Relaxed structures from a DFT study of Co on W's site at the 1/2⟨111⟩ screw dislocation in W (Im-3m)

They can include metastable forms and reference structures, such as a clean host or a free molecule. Learned potentials proposed many of the starting structures, and made any amorphous part.

The defect in the dipole's cell (CoW692, net moment 0.8 μB), relaxed in PBEsol with the first 510 atoms held:
693
Lattice="27.0911 -24.573 1.3645 27.0911 24.573 -1.3645 0 0 8.1959" pbc="T T T"
W 27.739 21.22 -1.048
W 14.846 12.286 -0.56
W 38.057 12.286 -0.622
W 18.725 10.058 -0.394
W 18.725 14.513 -0.394
W 34.188 14.516 -0.444
W 18.73 5.598 -0.292
W 22.596 7.825 -0.271
W 30.321 7.82 -0.297
W 26.46 10.053 -0.285
W 22.595 12.285 -0.315
W 30.324 12.285 -0.341
W 26.46 14.517 -0.285
W 22.596 16.746 -0.27
W 30.321 16.75 -0.297
W 26.457 5.587 -0.202
W 26.457 18.983 -0.201
W 30.312 21.222 -0.164
W 18.73 1.13 -0.056
W 9.648 3.382 -0.082
W 22.593 3.359 -0.137
W 26.447 1.117 -0.048
W 26.448 23.455 -0.047
W 9.663 7.834 0.073
W 18.719 -3.354 0.215
W 14.889 -1.138 0.218
W 13.558 5.616 0.33
W 13.552 10.061 0.293
W 4.501 -1.111 0.377
W 50.966 -1.122 0.412
W 36.767 14.515 0.355
W 14.84 -5.6 0.491
W 8.349 1.134 0.536
W 17.436 7.83 0.506
W 17.432 12.285 0.46
W 32.9 12.285 0.502
W 32.897 16.749 0.546
W 38.052 -10.062 0.614
W 4.494 3.365 0.618
W 21.306 10.056 0.584
W 29.036 10.053 0.603
W 25.172 12.285 0.616
W 21.306 14.514 0.584
W 29.035 14.518 0.603
W 13.577 1.143 0.677
W 17.444 3.369 0.681
W 21.307 5.595 0.679
W 29.031 5.586 0.688
W 25.172 7.822 0.658
W 25.172 16.748 0.659
W 21.307 18.976 0.68
W 29.031 18.985 0.689
W 10.966 -7.831 0.756
W 10.956 -3.378 0.835
W 25.167 3.355 0.781
W 25.166 21.217 0.783
W 21.302 1.125 0.865
W 8.365 5.604 0.854
W 7.092 -5.594 1.009
W 29.011 -3.359 1.044
W 17.446 -1.116 1.026
W 25.157 -1.118 0.955
W 25.147 -18.984 1.107
W 25.147 -5.588 1.108
W 21.292 -3.351 1.072
W 12.257 3.415 1.137
W 12.257 7.837 1.137
W 32.874 -18.973 1.198
W 21.283 -16.751 1.203
W 29.008 -16.746 1.177
W 25.144 -14.517 1.191
W 21.28 -12.286 1.248
W 29.009 -12.286 1.222
W 25.144 -10.054 1.192
W 21.283 -7.821 1.204
W 29.009 -7.825 1.177
W 49.684 -3.36 1.23
W 7.067 -1.116 1.246
W 32.879 -14.514 1.3
W 32.879 -10.059 1.301
W 17.422 -5.593 1.263
W 16.141 10.059 1.327
W 35.477 12.286 1.317
W 16.141 14.512 1.328
W 17.416 -10.056 1.35
W 13.556 -3.378 1.437
W 3.211 1.126 1.408
W 16.149 5.603 1.419
W 35.476 16.746 1.351
W 13.547 -12.287 1.528
W 36.758 -12.287 1.467
W 13.547 -7.831 1.515
W 20.017 7.828 1.501
W 23.884 10.054 1.53
W 31.611 10.053 1.461
W 20.015 12.285 1.454
W 27.748 12.285 1.518
W 23.884 14.516 1.531
W 31.611 14.518 1.461
W 20.017 16.743 1.502
W 10.935 1.141 1.594
W 7.069 3.37 1.591
W 23.882 5.591 1.617
W 27.747 7.82 1.56
W 27.747 16.75 1.561
W 23.882 18.98 1.618
W 31.605 18.983 1.552
W 40.643 -10.062 1.658
W 16.163 1.133 1.737
W 20.019 3.365 1.655
W 27.739 3.351 1.683
W 27.739 21.22 1.684
W 9.673 -5.6 1.781
W 23.876 1.121 1.778
W 27.728 -23.452 1.859
W 20.012 -1.111 1.896
W 27.729 -1.121 1.861
W 10.956 5.617 1.943
W 23.865 -21.221 1.955
W 27.721 -18.98 2.021
W 27.722 -5.591 2.021
W 23.865 -3.352 1.955
W 23.857 -16.751 2.078
W 31.587 -16.744 2.137
W 27.72 -14.516 2.108
W 23.856 -12.286 2.12
W 27.72 -10.055 2.108
W 23.857 -7.821 2.079
W 31.587 -7.828 2.138
W 19.999 -5.588 2.088
W 5.793 -3.355 2.058
W 16.145 -3.365 2.138
W 9.624 -1.138 2.056
W 38.057 12.286 2.11
W 19.993 -14.518 2.177
W 31.589 -12.286 2.185
W 19.993 -10.054 2.177
W 1.929 -1.114 2.218
W 14.85 7.834 2.201
W 14.846 12.286 2.172
W 35.463 -14.513 2.311
W 16.127 -12.286 2.321
W 35.463 -10.06 2.311
W 16.128 -7.826 2.288
W 5.783 1.13 2.329
W 52.247 1.117 2.321
W 18.725 10.058 2.338
W 18.725 14.513 2.338
W 34.188 14.516 2.288
W 14.865 3.382 2.354
W 18.73 5.598 2.44
W 30.321 7.82 2.435
W 26.46 10.053 2.447
W 22.595 12.285 2.417
W 30.324 12.285 2.391
W 26.46 14.517 2.447
W 30.321 16.75 2.435
W 39.348 -12.287 2.501
W 12.256 -10.059 2.502
W 12.257 -5.603 2.502
W 12.258 -1.144 2.499
W 26.457 5.587 2.53
W 22.596 7.825 2.461
W 22.596 16.746 2.462
W 26.457 18.983 2.531
W 9.648 3.382 2.65
W 22.593 3.359 2.595
W 30.312 21.222 2.568
W 18.73 1.13 2.676
W 26.447 1.117 2.684
W 26.448 23.455 2.685
W 22.584 -1.114 2.787
W 9.663 7.834 2.805
W 26.437 -21.217 2.856
W 8.368 -3.366 2.867
W 18.719 -3.354 2.947
W 26.438 -3.355 2.857
W 22.573 -18.986 2.95
W 30.297 -18.976 2.959
W 26.432 -16.749 2.979
W 22.568 -14.518 3.035
W 26.432 -12.285 3.023
W 22.568 -10.053 3.035
W 26.432 -7.823 2.98
W 22.573 -5.587 2.95
W 30.297 -5.596 2.959
W 14.889 -1.138 2.95
W 13.552 10.061 3.025
W 34.168 -16.743 3.132
W 30.298 -14.515 3.054
W 18.704 -12.286 3.137
W 30.298 -10.057 3.055
W 18.707 -7.823 3.093
W 4.501 -1.111 3.109
W 50.966 -1.122 3.144
W 13.558 5.616 3.062
W 36.767 14.515 3.087
W 34.172 -12.286 3.178
W 14.84 -5.6 3.223
W 17.436 7.83 3.238
W 17.432 12.285 3.192
W 32.9 12.285 3.234
W 38.052 -14.512 3.345
W 14.837 -10.058 3.283
W 38.052 -10.062 3.346
W 8.349 1.134 3.268
W 21.306 10.056 3.316
W 29.036 10.053 3.335
W 25.172 12.285 3.348
W 21.306 14.514 3.316
W 29.035 14.518 3.335
W 32.897 16.749 3.278
W 13.577 1.143 3.409
W 4.494 3.365 3.35
W 17.444 3.369 3.413
W 21.307 5.595 3.411
W 29.031 5.586 3.42
W 25.172 7.822 3.39
W 25.172 16.748 3.391
W 21.307 18.976 3.412
W 29.031 18.985 3.421
W 10.966 -7.831 3.488
W 25.167 3.355 3.513
W 25.166 21.217 3.515
W 10.956 -3.378 3.567
W 21.302 1.125 3.597
W 8.365 5.604 3.586
W 7.092 -5.594 3.741
W 25.157 -1.118 3.687
W 29.011 -21.213 3.774
W 25.147 -18.984 3.839
W 25.147 -5.588 3.84
W 21.292 -3.351 3.804
W 29.011 -3.359 3.776
W 17.446 -1.116 3.758
W 32.874 -18.973 3.93
W 21.283 -16.751 3.935
W 29.008 -16.746 3.909
W 25.144 -14.517 3.923
W 25.144 -10.054 3.924
W 21.283 -7.821 3.936
W 29.009 -7.825 3.909
W 12.257 3.415 3.869
W 12.257 7.837 3.869
W 32.879 -14.514 4.032
W 21.28 -12.286 3.98
W 29.009 -12.286 3.954
W 32.879 -10.059 4.033
W 17.422 -5.593 3.995
W 49.684 -3.36 3.962
W 7.067 -1.116 3.978
W 35.477 12.286 4.049
W 17.416 -10.056 4.082
W 3.211 1.126 4.14
W 16.141 10.059 4.059
W 16.141 14.512 4.06
W 35.476 16.746 4.083
W 36.758 -12.287 4.199
W 13.547 -7.831 4.247
W 13.556 -3.378 4.169
W 16.149 5.603 4.151
W 20.017 7.828 4.233
W 31.611 10.053 4.193
W 20.015 12.285 4.186
W 31.611 14.518 4.193
W 20.017 16.743 4.234
W 13.547 -12.287 4.26
W 10.935 1.141 4.326
W 7.069 3.37 4.323
W 23.882 5.591 4.349
W 27.747 7.82 4.292
W 23.884 10.054 4.262
W 27.748 12.285 4.25
W 23.884 14.516 4.263
W 27.747 16.75 4.293
W 31.605 18.983 4.283
W 40.643 -10.062 4.39
W 20.019 3.365 4.387
W 27.739 3.351 4.415
W 23.882 18.98 4.35
W 27.739 21.22 4.416
W 9.673 -5.6 4.513
W 16.163 1.133 4.469
W 23.876 1.121 4.51
W 27.728 -23.452 4.591
W 20.012 -1.111 4.628
W 27.729 -1.121 4.593
W 23.865 -21.221 4.687
W 23.865 -3.352 4.687
W 10.956 5.617 4.675
W 27.721 -18.98 4.753
W 23.857 -16.751 4.81
W 27.72 -14.516 4.84
W 27.72 -10.055 4.84
W 23.857 -7.821 4.811
W 19.999 -5.588 4.82
W 27.722 -5.591 4.753
W 5.793 -3.355 4.79
W 9.624 -1.138 4.788
W 38.057 12.286 4.842
W 31.587 -16.744 4.869
W 19.993 -14.518 4.909
W 23.856 -12.286 4.852
W 31.589 -12.286 4.917
W 19.993 -10.054 4.909
W 31.587 -7.828 4.87
W 16.145 -3.365 4.87
W 14.85 7.834 4.933
W 14.846 12.286 4.904
W 35.463 -14.513 5.043
W 35.463 -10.06 5.043
W 16.128 -7.827 5.02
W 1.929 -1.114 4.95
W 34.188 14.516 5.02
W 16.127 -12.286 5.053
W 5.783 1.13 5.061
W 52.247 1.117 5.053
W 14.865 3.382 5.086
W 18.725 10.058 5.07
W 22.595 12.285 5.149
W 30.324 12.285 5.123
W 18.725 14.513 5.07
W 39.348 -12.287 5.233
W 12.256 -10.059 5.234
W 12.257 -5.603 5.234
W 12.258 -1.144 5.231
W 18.73 5.598 5.172
W 22.596 7.825 5.193
W 30.321 7.82 5.167
W 26.46 10.053 5.179
W 26.46 14.517 5.179
W 22.596 16.746 5.194
W 30.321 16.75 5.167
W 22.593 3.359 5.327
W 26.457 5.587 5.262
W 26.457 18.983 5.263
W 30.312 21.222 5.3
W 18.73 1.13 5.408
W 26.447 1.117 5.416
W 9.648 3.382 5.382
W 26.448 23.455 5.417
W 22.584 -1.114 5.519
W 9.663 7.834 5.537
W 26.437 -21.217 5.588
W 8.368 -3.366 5.599
W 26.438 -3.355 5.589
W 22.573 -18.986 5.682
W 30.297 -18.976 5.691
W 26.432 -16.749 5.711
W 26.432 -7.823 5.712
W 22.573 -5.587 5.682
W 30.297 -5.596 5.691
W 18.719 -3.354 5.679
W 14.889 -1.138 5.682
W 22.568 -14.518 5.767
W 30.298 -14.515 5.786
W 26.432 -12.285 5.755
W 22.568 -10.053 5.767
W 30.298 -10.057 5.786
W 18.707 -7.823 5.825
W 4.501 -1.111 5.841
W 13.558 5.616 5.794
W 13.552 10.061 5.757
W 36.767 14.515 5.819
W 34.168 -16.743 5.864
W 18.704 -12.286 5.869
W 34.172 -12.286 5.91
W 50.966 -1.122 5.876
W 17.432 12.285 5.924
W 14.837 -10.058 6.015
W 14.84 -5.6 5.955
W 8.349 1.134 6
W 17.436 7.83 5.97
W 21.306 10.056 6.048
W 32.9 12.285 5.966
W 21.306 14.514 6.048
W 32.897 16.749 6.01
W 38.052 -14.512 6.077
W 38.052 -10.062 6.078
W 13.577 1.143 6.141
W 4.494 3.365 6.082
W 17.444 3.369 6.145
W 21.307 5.595 6.143
W 25.172 7.822 6.122
W 29.036 10.053 6.067
W 25.172 12.285 6.08
W 29.035 14.518 6.067
W 25.172 16.748 6.123
W 21.307 18.976 6.144
W 10.966 -7.831 6.22
W 25.167 3.355 6.245
W 29.031 5.586 6.152
W 29.031 18.985 6.153
W 25.166 21.217 6.247
W 10.956 -3.378 6.299
W 21.302 1.125 6.329
W 8.365 5.604 6.318
W 25.157 -1.118 6.419
W 29.011 -21.213 6.506
W 7.092 -5.594 6.473
W 21.292 -3.351 6.536
W 29.011 -3.359 6.508
W 17.446 -1.116 6.49
W 25.147 -18.984 6.571
W 29.008 -16.746 6.641
W 29.009 -7.825 6.641
W 25.147 -5.588 6.572
W 12.257 3.415 6.601
W 12.257 7.837 6.601
W 32.874 -18.973 6.662
W 21.283 -16.751 6.667
W 25.144 -14.517 6.655
W 21.28 -12.286 6.712
W 29.009 -12.286 6.686
W 25.144 -10.054 6.655
W 21.283 -7.821 6.668
W 17.422 -5.593 6.727
W 49.684 -3.36 6.693
W 7.067 -1.116 6.71
W 32.879 -14.514 6.764
W 17.416 -10.056 6.814
W 32.879 -10.059 6.765
W 16.141 10.059 6.791
W 35.477 12.286 6.781
W 16.141 14.512 6.792
W 35.476 16.746 6.815
W 36.758 -12.287 6.931
W 13.556 -3.378 6.901
W 3.211 1.126 6.872
W 16.149 5.603 6.883
W 31.611 10.053 6.925
W 20.015 12.285 6.918
W 31.611 14.518 6.926
W 13.547 -12.287 6.992
W 13.547 -7.831 6.979
W 20.017 7.828 6.965
W 27.747 7.82 7.024
W 23.884 10.054 6.994
W 27.748 12.285 6.982
W 23.884 14.516 6.995
W 20.017 16.743 6.966
W 27.747 16.75 7.025
W 31.605 18.983 7.016
W 40.643 -10.062 7.122
W 10.935 1.141 7.058
W 7.069 3.37 7.055
W 20.019 3.365 7.119
W 27.739 3.351 7.147
W 23.882 5.591 7.081
W 23.882 18.98 7.082
W 9.673 -5.6 7.245
W 16.163 1.133 7.201
W 23.876 1.121 7.242
W 27.728 -23.452 7.323
W 27.729 -1.121 7.325
W 23.865 -21.221 7.419
W 23.865 -3.352 7.419
W 20.012 -1.111 7.36
W 10.956 5.617 7.407
W 27.721 -18.98 7.485
W 23.857 -16.751 7.542
W 23.857 -7.821 7.543
W 27.722 -5.591 7.485
W 5.793 -3.355 7.522
W 9.624 -1.138 7.52
W 31.587 -16.744 7.601
W 19.993 -14.518 7.641
W 27.72 -14.516 7.572
W 23.856 -12.286 7.584
W 31.589 -12.286 7.649
W 19.993 -10.054 7.641
W 27.72 -10.055 7.572
W 31.587 -7.828 7.602
W 19.999 -5.588 7.552
W 16.145 -3.365 7.602
W 1.929 -1.114 7.682
W 14.85 7.834 7.665
W 35.463 -14.513 7.775
W 16.127 -12.286 7.785
W 35.463 -10.06 7.775
W 16.128 -7.827 7.752
W 5.783 1.13 7.793
W 52.247 1.117 7.785
W 14.865 3.382 7.819
W 39.348 -12.287 7.966
W 12.256 -10.059 7.966
W 12.257 -5.603 7.966
W 12.258 -1.144 7.963
W 26.437 -21.217 8.32
W 8.368 -3.366 8.331
W 26.438 -3.355 8.321
W 22.584 -1.114 8.251
W 22.573 -18.986 8.414
W 30.297 -18.976 8.423
W 26.432 -16.749 8.443
W 26.432 -7.823 8.444
W 22.573 -5.587 8.414
W 30.297 -5.596 8.423
W 22.568 -14.518 8.499
W 30.298 -14.515 8.518
W 26.432 -12.285 8.487
W 22.568 -10.053 8.499
W 30.298 -10.057 8.519
W 34.168 -16.743 8.596
W 18.704 -12.286 8.601
W 34.172 -12.286 8.642
W 18.707 -7.823 8.557
W 14.837 -10.058 8.748
W 38.052 -14.512 8.809
W 29.011 -21.213 9.238
W 34.19 10.053 -0.442
W 30.314 3.349 -0.159
W 44.51 5.587 -0.113
W 40.654 3.335 0.039
W 40.636 7.818 0.148
W 34.167 -3.364 0.237
W 47.108 -3.365 0.285
W 38.074 -1.064 0.256
W 43.249 -1.124 0.35
W 36.771 5.58 0.432
W 36.769 10.053 0.358
W 47.103 1.11 0.521
W 38.049 -5.604 0.581
W 32.899 7.82 0.55
W 32.888 3.349 0.707
W 43.237 3.354 0.741
W 47.089 5.587 0.717
W 41.939 -7.83 0.833
W 36.762 1.136 0.765
W 29.021 1.113 0.856
W 43.217 7.822 0.917
W 41.944 -3.359 0.983
W 32.879 -1.13 0.976
W 45.818 -5.599 1.07
W 39.347 5.583 1.138
W 39.348 10.053 1.137
W 32.877 -5.597 1.203
Co 39.341 1.237 1.151
W 17.414 -14.52 1.349
W 36.752 -3.358 1.291
W 45.816 -1.13 1.297
W 36.756 -7.829 1.44
W 49.674 1.113 1.418
W 35.479 7.821 1.358
W 41.931 1.134 1.502
W 35.458 3.354 1.531
W 45.807 3.349 1.566
W 31.607 5.586 1.557
W 40.647 -5.605 1.693
W 31.593 1.11 1.752
W 41.924 5.579 1.842
W 44.525 -7.829 1.869
W 35.447 -1.123 1.921
W 41.926 10.053 1.917
W 31.588 -3.365 1.988
W 44.529 -3.365 2.036
W 40.622 -1.064 2.015
W 38.06 7.819 2.127
W 35.46 -5.597 2.225
W 48.393 -1.128 2.226
W 38.04 3.337 2.237
W 34.19 10.052 2.29
W 44.523 1.112 2.365
W 48.381 3.35 2.433
W 34.185 5.587 2.388
W 39.348 -7.833 2.502
W 39.353 -3.392 2.505
W 34.153 1.114 2.638
W 30.312 3.35 2.573
W 44.509 5.589 2.617
W 43.234 -5.597 2.779
W 30.303 -1.127 2.779
W 40.632 3.339 2.762
W 40.636 7.819 2.88
W 34.165 -3.366 2.966
W 47.107 -3.366 3.016
W 38.022 -1.132 2.991
W 18.705 -16.753 3.089
W 34.17 -7.828 3.136
W 43.233 -1.127 3.068
W 36.769 10.054 3.09
W 47.1 1.109 3.25
W 36.763 5.593 3.164
W 38.049 -5.605 3.31
W 32.899 7.821 3.283
W 32.883 3.351 3.441
W 47.089 5.588 3.449
W 36.685 1.125 3.491
W 43.232 3.356 3.472
W 41.94 -7.832 3.564
W 29.021 1.113 3.588
W 43.215 7.819 3.648
W 41.947 -3.368 3.704
W 32.875 -1.131 3.708
W 45.818 -5.599 3.801
W 39.331 1.134 3.822
W 32.877 -5.597 3.935
W 39.344 5.58 3.867
W 39.348 10.054 3.869
W 36.741 -3.375 4.026
W 45.819 -1.132 4.026
W 17.414 -14.519 4.081
W 49.674 1.113 4.149
W 35.48 7.818 4.09
W 36.756 -7.831 4.172
W 41.97 1.125 4.249
W 35.455 3.36 4.264
W 45.807 3.351 4.297
W 31.607 5.587 4.29
W 40.648 -5.611 4.427
W 31.592 1.11 4.486
W 44.525 -7.829 4.601
W 41.924 5.581 4.572
W 41.926 10.052 4.649
W 31.587 -3.365 4.721
W 35.436 -1.139 4.664
W 44.529 -3.367 4.766
W 40.667 -1.132 4.76
W 38.059 7.82 4.862
W 35.46 -5.599 4.959
W 48.391 -1.127 4.957
W 38.046 3.354 4.963
W 34.19 10.053 5.022
W 44.538 1.109 5.091
W 34.184 5.59 5.122
W 39.347 -7.834 5.234
W 39.348 -3.405 5.235
W 48.382 3.35 5.164
W 30.313 3.35 5.306
W 44.511 5.59 5.348
W 34.159 1.109 5.377
W 43.235 -5.6 5.511
W 30.304 -1.127 5.512
W 40.65 3.354 5.509
W 40.636 7.82 5.609
W 34.167 -3.366 5.703
W 47.108 -3.366 5.749
W 38.03 -1.133 5.706
W 18.705 -16.751 5.821
W 43.261 -1.14 5.802
W 36.769 10.052 5.821
W 34.17 -7.828 5.868
W 36.772 5.58 5.898
W 38.048 -5.611 6.043
W 47.103 1.11 5.983
W 32.9 7.82 6.014
W 36.728 1.126 6.215
W 32.888 3.35 6.172
W 43.241 3.36 6.204
W 47.089 5.588 6.181
W 41.939 -7.831 6.297
W 29.022 1.113 6.32
W 41.955 -3.376 6.443
W 32.877 -1.131 6.442
W 43.215 7.819 6.381
W 45.818 -5.599 6.534
W 39.352 5.58 6.605
W 39.348 10.054 6.602
W 32.877 -5.597 6.668
W 39.361 1.132 6.668
W 17.414 -14.519 6.813
W 36.749 -3.367 6.765
W 45.82 -1.131 6.761
W 35.481 7.819 6.822
W 36.756 -7.831 6.905
W 49.674 1.113 6.881
W 42.012 1.123 6.972
W 35.462 3.356 6.996
W 45.812 3.351 7.029
W 31.607 5.586 7.022
W 40.646 -5.606 7.16
W 31.596 1.109 7.219
W 44.525 -7.829 7.333
W 41.932 5.593 7.306
W 35.462 -1.126 7.399
W 41.927 10.054 7.381
W 31.588 -3.365 7.454
W 44.531 -3.367 7.504
W 40.676 -1.133 7.473
W 38.06 7.819 7.591
W 35.461 -5.596 7.691
W 48.392 -1.128 7.69
W 38.062 3.341 7.711
W 44.542 1.113 7.83
W 48.383 3.35 7.897
W 34.186 5.588 7.853
W 39.347 -7.833 7.967
W 39.343 -3.391 7.966
W 34.172 1.112 8.103
W 43.235 -5.598 8.245
W 30.303 -1.127 8.243
W 18.705 -16.751 8.552
W 34.17 -7.828 8.6
